Relaxed structures: CaSnP2O8

In CaSnP2O8, one P atom in 6 was replaced by Si, As or Sb. All runs used one cell of 36 atoms, in which the atoms and the lattice relaxed.

Si substituting for P in CaSnP2O8 (C2/m), 1 in 6, spin-polarized, relaxed in HSE06:
36
Lattice="-8.1285 0.0016 0.0126 3.9778 -2.6538 7.1401 4.0627 7.9569 -0.0068" pbc="T T T"
Ca -4.226 2.64 0.016
Ca 0.055 5.388 0.006
O -2.256 0.064 0.609
O 1.75 2.676 0.595
O -2.231 5.236 0.599
P 1.106 2.664 1.945
P -2.914 5.269 1.936
P -2.919 0.027 1.954
O 0.203 1.395 2.04
O 4.31 6.542 2.01
O -3.844 1.276 2.089
O 0.22 3.946 2.061
O -3.83 4.008 2.059
O 0.26 6.697 2.056
O 2.053 2.664 3.143
O -1.985 0.007 3.162
O -1.996 5.286 3.155
Sn -0.025 -0.005 3.547
Sn 4.009 2.661 3.596
Sn -0.041 5.305 3.589
O 1.884 -0.003 3.906
O -2.148 2.65 3.989
O 1.928 5.312 3.968
O -0.33 -1.354 5.096
Si 2.885 -0.002 5.131
O -0.343 1.345 5.103
O -0.271 3.875 5.062
O 3.773 4.076 5.076
O -4.39 -1.374 5.161
O 3.734 1.374 5.157
P -1.212 2.638 5.194
P 2.845 5.323 5.189
O -1.859 2.687 6.544
O 2.183 5.307 6.531
O 2.142 -0.006 6.645
Ca -0.061 5.195 7.132

Si substituting for P in CaSnP2O8 (C2/m), 1 in 6, spin-polarized, relaxed in PBEsol:
36
Lattice="-8.0657 0.0007 0.0165 3.9434 -2.6556 7.1138 4.0322 7.9637 -0.0089" pbc="T T T"
Ca -4.084 2.65 0.014
O -2.246 0.06 0.58
O 1.788 2.675 0.591
O -2.241 5.236 0.573
P -2.917 0.021 1.941
P 1.101 2.665 1.931
P -2.925 5.279 1.929
O 0.18 1.391 2.003
O -3.846 4.01 2.039
O 0.197 3.954 2.024
O 4.239 6.566 1.969
O 0.23 6.687 2.007
O -3.842 1.282 2.052
O -2.001 0.002 3.176
O 1.994 2.663 3.186
O -2.019 5.297 3.168
Sn -0.018 0.002 3.543
Sn 3.973 2.652 3.588
Sn -0.039 5.312 3.575
O 1.908 -0.006 3.862
O -2.096 2.66 3.931
O 1.952 5.308 3.915
O -4.309 -1.368 5.146
O -0.308 -1.353 5.109
O -0.321 1.351 5.114
O 3.751 1.361 5.146
O -0.256 3.9 5.081
O 3.769 4.062 5.092
Si 2.84 -0.006 5.171
P -1.202 2.65 5.185
P 2.831 5.32 5.18
O 6.186 2.696 6.516
O 2.144 5.294 6.522
O 2.127 -0.011 6.646
Ca 3.97 2.657 7.111
Ca -0.078 5.292 7.105

Si substituting for P in CaSnP2O8 (C2/m), 1 in 6, spin-polarized, relaxed in r2SCAN:
36
Lattice="-8.0527 0.0024 0.0416 3.9154 -2.6569 7.0914 4.024 7.9637 -0.0217" pbc="T T T"
Ca -4.157 2.63 0.029
Ca 0.056 5.37 0.007
O -2.268 0.072 0.594
O 1.72 2.689 0.572
O -2.245 5.241 0.586
P -2.927 0.029 1.949
P 1.065 2.668 1.919
P -2.927 5.271 1.931
O 0.164 1.392 2.006
O 0.171 3.949 2.034
O 4.222 6.547 1.972
O 0.219 6.699 2.028
O -3.854 1.278 2.082
O -3.839 4.007 2.051
O 1.987 2.668 3.142
O -2.002 0.01 3.166
O -2.019 5.291 3.161
Sn -0.03 -0.002 3.529
Sn 3.953 2.659 3.568
Sn -0.054 5.311 3.571
O 1.889 -0.002 3.858
O 1.924 5.32 3.927
O -2.118 2.654 3.963
O -0.247 3.88 5.047
O -0.302 -1.358 5.081
Si 2.85 -0.005 5.124
O -0.326 1.344 5.093
O 3.715 1.368 5.133
O 3.75 4.072 5.056
O -4.337 -1.375 5.165
P -1.192 2.643 5.182
P 2.827 5.328 5.163
O -1.838 2.702 6.536
O 2.164 5.319 6.508
O 2.113 -0.005 6.621
Ca -0.09 5.209 7.096

Si substituting for P in CaSnP2O8 (C2/m), 1 in 6, spin-polarized, relaxed in r2SCAN+D3(BJ)-ATM:
36
Lattice="-8.0007 0.0029 0.0575 3.8761 -2.6545 7.053 3.9975 7.9551 -0.0297" pbc="T T T"
Ca -4.136 2.618 0.036
Ca 0.06 5.363 0.009
O -2.265 0.072 0.589
O 1.688 2.694 0.553
O -2.242 5.244 0.581
P -2.925 0.029 1.943
P 1.036 2.667 1.901
P -2.926 5.265 1.924
O 0.141 1.388 1.987
O 0.142 3.946 2.021
O -3.833 3.999 2.04
O 4.169 6.537 1.952
O 0.197 6.69 2.014
O -3.852 1.277 2.075
O 1.955 2.667 3.127
O -2.008 0.012 3.166
O -2.027 5.285 3.16
Sn -0.035 -0.002 3.512
Sn 3.919 2.655 3.545
Sn -0.062 5.307 3.557
O 1.886 0 3.824
O -2.1 2.651 3.945
O 1.915 5.316 3.901
O -0.232 3.874 5.029
O 3.731 4.065 5.033
O -0.286 -1.357 5.062
Si 2.832 -0.005 5.101
O -0.316 1.34 5.078
O 3.696 1.367 5.111
P 2.815 5.324 5.14
O -4.307 -1.375 5.162
P -1.178 2.639 5.167
O -1.821 2.704 6.521
O 2.155 5.321 6.486
O 2.091 -0.002 6.596
Ca -0.102 5.194 7.065

As substituting for P in CaSnP2O8 (C2/m), 1 in 6, relaxed in HSE06:
36
Lattice="-8.0916 0 0.0186 3.9539 -2.6586 7.219 4.0459 7.9714 -0.0109" pbc="T T T"
Ca 0.029 5.474 0.003
Ca -4.01 7.841 0.02
O 1.766 2.64 0.622
O -2.241 -0.079 0.678
O -2.216 5.397 0.669
P -2.928 -0.008 2.002
P 1.109 2.655 1.963
P -2.906 5.321 1.992
O -3.812 1.279 2.082
O 0.2 1.389 2.08
O 0.229 3.944 2.073
O -3.789 4.03 2.057
O 4.242 6.564 2.096
O 0.194 6.709 2.129
O -2.028 0.007 3.238
O 2.053 2.662 3.172
O -2.006 5.3 3.229
Sn -0.073 0.006 3.595
Sn -4.076 2.678 3.596
Sn -0.041 5.283 3.614
O 1.892 0 3.89
O -2.115 2.657 4.001
O 1.924 5.312 3.989
O -0.33 -1.357 5.133
O -0.326 1.357 5.139
O -0.277 3.889 5.121
O 3.776 4.08 5.08
O -4.316 -1.393 5.218
O 3.776 1.396 5.18
P -1.21 2.642 5.232
P 2.842 5.324 5.21
As 2.802 0.003 5.294
O -1.879 2.667 6.569
O 2.184 5.285 6.553
O 2.046 0.005 6.741
Ca -0.188 -0.012 7.222

As substituting for P in CaSnP2O8 (C2/m), 1 in 6, relaxed in PBEsol:
36
Lattice="-8.0254 -0.0001 0.048 3.8952 -2.664 7.1608 4.0128 7.9882 -0.0255" pbc="T T T"
Ca 0.029 5.489 0.004
Ca -3.973 7.851 0.038
O 1.74 2.647 0.586
O -2.227 -0.084 0.663
O -2.21 5.416 0.652
P 1.068 2.662 1.931
P -2.931 -0.008 1.99
O -3.823 1.29 2.048
O 0.151 1.383 2.03
O -3.802 4.028 2.025
O 0.179 3.962 2.023
P -2.913 5.331 1.979
O 4.154 6.579 2.044
O 0.144 6.719 2.089
O 1.98 2.67 3.178
O -2.063 0.009 3.265
O -2.043 5.308 3.252
Sn -0.085 0.009 3.573
Sn -4.058 2.681 3.588
Sn -0.056 5.295 3.593
O 1.905 0.001 3.814
O 1.933 5.326 3.922
O -2.073 2.661 3.95
O -0.304 -1.353 5.131
O -0.302 1.353 5.141
O -0.251 3.902 5.12
O 3.768 4.083 5.064
O -4.26 -1.407 5.235
O 3.765 1.41 5.168
P -1.198 2.647 5.218
P 2.823 5.336 5.179
As 2.776 0.002 5.267
O 2.154 5.297 6.528
O -1.878 2.674 6.56
O 2.019 0.006 6.728
Ca -0.216 -0.015 7.176

As substituting for P in CaSnP2O8 (C2/m), 1 in 6, relaxed in r2SCAN:
36
Lattice="-8.0104 -0.0001 0.0686 3.8693 -2.6614 7.15 4.0053 7.9807 -0.0357" pbc="T T T"
Ca 0.03 5.502 0.004
Ca -3.961 7.826 0.048
O 1.706 2.645 0.58
O -2.261 -0.094 0.669
O -2.242 5.422 0.659
P 1.048 2.661 1.924
P -2.945 -0.009 1.999
O 0.143 1.387 2.042
O -3.802 4.027 2.045
O 0.17 3.956 2.034
P -2.927 5.326 1.987
O -3.824 1.284 2.07
O 4.132 6.566 2.052
O 0.13 6.72 2.108
O 1.977 2.668 3.149
O -2.058 0.01 3.248
O -2.039 5.302 3.237
Sn -0.091 0.011 3.572
Sn -4.06 2.676 3.598
Sn -0.066 5.291 3.594
O 1.885 0.001 3.836
O 1.91 5.322 3.938
O -2.088 2.657 3.975
O 3.755 4.086 5.034
O -0.311 -1.355 5.117
O -0.31 1.356 5.127
O 3.745 1.404 5.148
O -0.257 3.892 5.103
O -4.267 -1.402 5.238
P -1.194 2.644 5.219
P 2.82 5.332 5.169
As 2.771 0.002 5.267
O 2.171 5.289 6.52
O -1.858 2.675 6.562
O 2.019 0.008 6.721
Ca -0.238 -0.018 7.176

As substituting for P in CaSnP2O8 (C2/m), 1 in 6, relaxed in r2SCAN+D3(BJ)-ATM:
36
Lattice="-7.9571 -0.0008 0.0882 3.8255 -2.658 7.1065 3.9794 7.9711 -0.0458" pbc="T T T"
Ca 0.032 5.509 0.004
Ca -3.93 7.82 0.059
O 1.676 2.635 0.559
O -2.264 -0.105 0.662
O -2.246 5.415 0.651
P 1.019 2.658 1.903
P -2.946 -0.01 1.992
O 0.114 1.385 2.023
O -3.803 4.02 2.038
O 0.148 3.955 2.011
P -2.928 5.318 1.979
O 4.08 6.559 2.027
O -3.819 1.286 2.06
O 0.1 6.714 2.097
O 1.942 2.664 3.133
O -2.065 0.009 3.246
O -2.046 5.293 3.233
Sn -0.098 0.011 3.555
Sn -4.043 2.67 3.59
Sn -0.074 5.284 3.577
O 1.877 0 3.808
O 1.901 5.315 3.908
O -2.07 2.651 3.955
O 3.744 4.083 5.002
O -0.305 -1.35 5.101
O -0.295 1.355 5.108
O 3.72 1.407 5.125
O -0.251 3.889 5.087
P 2.807 5.325 5.141
O -4.231 -1.4 5.231
As 2.753 0.002 5.245
P -1.183 2.64 5.202
O -1.844 2.664 6.546
O 2.161 5.274 6.494
O 2.004 0 6.7
Ca -0.257 -0.009 7.141

Sb substituting for P in CaSnP2O8 (C2/m), 1 in 6, relaxed in HSE06:
36
Lattice="-8.0959 -0.0005 0.0717 3.9082 -2.6894 7.1951 4.0485 8.063 -0.038" pbc="T T T"
Ca -4.243 2.644 0.04
O 1.67 2.656 0.557
O -2.354 -0.19 0.696
O -2.285 5.585 0.678
P 1.056 2.691 1.922
P -2.995 -0.017 2.041
O 0.215 4.006 2.046
O -3.785 4.07 2.04
P -2.942 5.388 2.012
O -3.846 1.289 2.107
O 0.147 1.43 2.076
O 4.163 6.593 2.112
O 0.109 6.816 2.209
O 2.052 2.704 3.095
O -2.022 5.344 3.232
O -2.067 0.019 3.253
Sn -0.111 0.026 3.567
Sn -4.082 2.733 3.598
Sn -0.053 5.303 3.611
O 1.835 0.007 3.816
O -2.115 2.68 3.993
O 1.92 5.385 3.956
O 3.851 4.211 4.96
O -0.366 -1.334 5.131
O -0.2 3.837 5.052
P 2.868 5.404 5.149
O -0.382 1.328 5.161
O 3.789 1.579 5.218
P -1.203 2.652 5.215
O -4.315 -1.59 5.335
Sb 2.777 0 5.416
O 2.264 5.272 6.519
O -1.838 2.782 6.567
O 1.903 0.01 7.004
Ca 3.987 3.133 7.173
Ca -0.022 4.955 7.211

Sb substituting for P in CaSnP2O8 (C2/m), 1 in 6, relaxed in PBEsol:
36
Lattice="-8.0078 0.0042 0.1046 3.8376 -2.6961 7.1359 3.9998 8.0744 -0.0543" pbc="T T T"
Ca -4.202 2.633 0.054
O 1.625 2.673 0.506
O -2.324 -0.189 0.69
O -2.284 5.612 0.664
P 0.999 2.7 1.878
P -2.99 -0.015 2.034
O 0.091 1.418 2.012
O 0.15 4.027 1.987
O -3.793 4.064 2.01
P -2.952 5.397 2.003
O -3.851 1.301 2.076
O 4.045 6.598 2.066
O 0.052 6.822 2.166
O 1.965 2.714 3.091
O -2.101 0.024 3.292
O -2.061 5.353 3.259
Sn -0.121 0.031 3.542
Sn -4.061 2.733 3.595
Sn -0.072 5.312 3.589
O 1.852 0.015 3.733
O -2.069 2.685 3.946
O 1.921 5.401 3.89
O 3.829 4.205 4.947
O -0.156 3.84 5.041
O -0.323 -1.332 5.126
P 2.843 5.413 5.119
O -0.361 1.319 5.167
O 3.76 1.591 5.208
P -1.182 2.659 5.201
O -4.26 -1.61 5.355
Sb 2.735 -0.006 5.393
O 2.227 5.292 6.497
O -1.824 2.806 6.56
O 1.876 0.017 7.007
Ca 3.914 3.123 7.12
Ca -0.054 4.953 7.174

Sb substituting for P in CaSnP2O8 (C2/m), 1 in 6, relaxed in r2SCAN:
36
Lattice="-8.0106 0.0048 0.122 3.8235 -2.6951 7.1235 4.0006 8.0695 -0.0632" pbc="T T T"
Ca -4.212 2.625 0.063
O 1.594 2.67 0.497
O -2.358 -0.191 0.699
O -2.307 5.611 0.675
P 0.987 2.699 1.87
P -3.005 -0.015 2.044
O 0.089 1.424 2.025
O 0.148 4.021 1.996
O -3.799 4.067 2.028
P -2.965 5.393 2.01
O -3.858 1.295 2.101
O 4.047 6.589 2.07
O 0.048 6.824 2.185
O 1.974 2.714 3.055
O -2.058 5.348 3.244
O -2.095 0.025 3.275
Sn -0.125 0.03 3.54
Sn -4.07 2.733 3.601
Sn -0.08 5.309 3.587
O 1.833 0.017 3.759
O 1.9 5.398 3.901
O -2.091 2.683 3.966
O 3.815 4.207 4.918
O -0.166 3.829 5.018
O -0.334 -1.337 5.107
P 2.841 5.411 5.105
O -0.374 1.321 5.15
O 3.747 1.585 5.187
P -1.183 2.656 5.196
O -4.278 -1.605 5.353
Sb 2.738 -0.006 5.396
O 2.24 5.292 6.482
O -1.809 2.809 6.554
O 1.868 0.016 6.997
Ca 3.908 3.125 7.109
Ca -0.065 4.944 7.169

Sb substituting for P in CaSnP2O8 (C2/m), 1 in 6, relaxed in r2SCAN+D3(BJ)-ATM:
36
Lattice="-7.9562 0.0081 0.137 3.7846 -2.6942 7.0781 3.9702 8.0582 -0.0716" pbc="T T T"
O 1.555 2.674 0.466
O -2.346 -0.187 0.697
O -2.303 5.606 0.668
P 0.955 2.698 1.842
P -3 -0.013 2.038
O 0.066 1.417 1.997
O 0.118 4.019 1.972
O -3.795 4.059 2.015
P -2.964 5.386 2
O 3.993 6.576 2.045
O -3.853 1.295 2.091
O 0.026 6.814 2.167
O 1.939 2.713 3.028
O -2.067 5.342 3.24
O -2.099 0.027 3.276
Sn -0.128 0.03 3.517
Sn -4.052 2.729 3.591
Sn -0.09 5.303 3.569
O 1.83 0.021 3.726
O -2.072 2.681 3.944
O 1.89 5.393 3.87
O 3.788 4.194 4.896
O -0.151 3.822 4.995
O -0.311 -1.338 5.082
O -0.363 1.317 5.13
P 2.825 5.405 5.077
O 3.723 1.581 5.16
P -1.168 2.652 5.176
O -4.25 -1.605 5.341
Sb 2.717 -0.009 5.373
O -1.793 2.807 6.534
O 2.223 5.301 6.454
O 1.851 0.016 6.975
Ca -0.407 -0.08 7.147
Ca 3.872 3.103 7.07
Ca -0.081 4.945 7.135
